Relaxed surfaces of Sc3PbN2 (P63/mmc)

Miller indices refer to the conventional cell with roughly a = 3.3 Å, c = 19.8 Å. A slab's termination, or an adsorbate's site, needn't be the most stable one. Unless it was free, the lattice is the bulk crystal's, which may come from another functional.

A (0001) slab (4 N, 2 Pb and 6 Sc atoms), relaxed in r2SCAN with the first 5 atoms held:
12
Lattice="3.2821 0 0 -1.641 2.8424 0 0 0 32.1395" pbc="T T F"
Sc 1.641 0.947 12.312
Pb 0 0 14.817
Sc 1.641 0.947 17.322
N 0 1.895 18.416
Sc 0 0 19.753
Sc 0 1.895 7.429
N 1.641 0.947 8.558
Sc 0 0 9.872
N 0 1.895 11.23
N 1.641 0.947 21.073
Sc 0 1.895 22.209
Pb 0 0 24.923

A (10-10) slab (16 N, 8 Pb and 24 Sc atoms), relaxed in r2SCAN with the first 24 atoms held:
48
Lattice="3.2821 0 0 0 19.7448 0 0 0 29.1118" pbc="T T F"
N 1.641 1.337 12.187
N 1.641 8.535 12.187
Sc 1.641 12.303 12.187
Sc 1.641 17.314 12.187
Sc 0 0 13.135
Pb 0 4.936 13.135
Sc 0 9.872 13.135
Pb 0 14.809 13.135
Sc 1.641 2.431 14.082
Sc 1.641 7.441 14.082
N 1.641 11.21 14.082
N 1.641 18.407 14.082
N 0 1.337 15.03
N 0 8.535 15.03
Sc 0 12.303 15.03
Sc 0 17.314 15.03
Sc 1.641 0 15.977
Pb 1.641 4.936 15.977
Sc 1.641 9.872 15.977
Pb 1.641 14.809 15.977
Sc 0 2.431 16.925
Sc 0 7.441 16.925
N 0 11.21 16.925
N 0 18.407 16.925
Pb 0 4.936 7.254
Sc 1.641 2.397 8.499
Sc 1.641 7.475 8.499
N 0 1.367 9.401
N 0 8.506 9.401
Pb 1.641 4.936 10.163
Sc 1.641 0.033 10.47
Sc 1.641 9.84 10.47
Sc 0 2.5 11.273
Sc 0 7.372 11.273
N 0 11.157 11.319
N 0 18.461 11.319
N 1.641 1.284 17.793
N 1.641 8.588 17.793
Sc 1.641 12.372 17.838
Sc 1.641 17.245 17.838
Sc 0 9.905 18.642
Sc 0 19.712 18.642
Pb 0 14.809 18.949
N 1.641 11.239 19.711
N 1.641 18.378 19.711
Sc 0 12.269 20.612
Sc 0 17.348 20.612
Pb 1.641 14.809 21.858

A (10-12) slab (16 N, 8 Pb and 24 Sc atoms), relaxed in r2SCAN with the first 18 atoms held:
48
Lattice="3.2821 0 0 0 20.5468 0 0 0 28.0812" pbc="T T F"
N 0 19.735 12.134
Sc 1.641 10.512 12.437
Sc 0 7.914 12.675
Sc 1.641 18.188 12.675
Sc 1.641 5.316 12.913
N 0 16.64 13.215
Sc 1.641 15.327 13.823
Pb 1.641 2.384 14.041
N 1.641 8.937 13.955
Pb 0 12.658 14.041
N 0 6.105 14.126
Sc 0 20.262 14.258
N 1.641 18.948 14.866
Sc 0 9.726 15.168
Sc 1.641 7.128 15.406
Sc 0 17.401 15.406
Sc 0 4.53 15.644
N 1.641 15.854 15.947
Sc 1.641 6.949 7.655
Pb 1.641 3.966 8.075
N 0 7.673 8.721
Sc 0 1.261 8.869
N 1.641 0.03 9.458
Sc 1.641 8.634 10.136
Sc 0 18.982 10.116
Sc 0 6.02 10.163
N 1.641 17.5 10.568
Pb 1.641 13.388 11.128
Sc 0 16.146 11.076
Pb 0 3.21 11.165
N 0 9.586 11.317
N 1.641 6.873 11.406
Sc 1.641 0.563 11.573
Sc 0 14.479 16.509
N 0 8.169 16.675
N 1.641 5.456 16.764
Pb 1.641 11.832 16.916
Pb 0 1.654 16.953
Sc 1.641 19.443 17.006
N 0 18.089 17.513
Sc 0 6.408 17.945
Sc 1.641 9.022 17.918
Sc 1.641 16.607 17.965
N 0 15.012 18.623
Sc 1.641 13.781 19.212
N 1.641 7.369 19.36
Pb 0 11.076 20.006
Sc 0 8.093 20.426

A (10-11) slab (16 N, 8 Pb and 24 Sc atoms), relaxed in r2SCAN with the first 24 atoms held:
48
Lattice="3.2821 0 0 1.641 19.9483 0 0 0 29.0787" pbc="T T F"
N 3.282 10.555 12.095
Sc 1.641 19.138 12.373
N 1.641 7.773 12.652
Pb 3.282 4.076 13.077
N 3.282 17.68 13.121
Sc 1.641 11.503 13.189
Sc 1.641 1.461 13.658
Sc 3.282 8.962 13.78
Sc 1.641 16.462 13.903
N 3.282 0.244 14.44
Sc 1.641 6.421 14.371
Pb 3.282 13.847 14.483
N 1.641 10.15 14.908
Sc 3.282 18.733 15.187
N 3.282 7.368 15.465
Pb 1.641 3.671 15.89
N 1.641 17.275 15.934
Sc 3.282 11.098 16.002
Sc 3.282 1.056 16.471
Sc 1.641 8.557 16.593
Sc 3.282 16.057 16.716
Sc 3.282 6.016 17.185
Pb 1.641 13.442 17.297
N 3.282 19.787 17.253
Pb 3.282 4.938 7.25
Sc 1.641 2.256 8.126
Sc 1.641 7.273 8.843
N 3.282 1.111 8.873
Sc 3.282 19.584 9.736
N 3.282 8.152 9.881
Pb 1.641 4.523 10.133
N 1.641 18.177 10.384
Sc 3.282 1.95 10.891
Sc 1.641 9.372 11.121
Sc 3.282 16.899 11.069
Pb 1.641 14.185 11.488
N 1.641 0.664 11.632
Sc 3.282 6.78 11.575
N 3.282 9.759 17.703
Sc 1.641 18.358 17.856
N 1.641 7.027 18.197
N 3.282 16.841 18.723
Sc 1.641 10.798 18.801
Sc 3.282 8.213 19.207
Sc 1.641 15.676 19.445
N 1.641 9.357 20.462
Pb 3.282 13.114 20.542
Sc 3.282 10.23 21.415
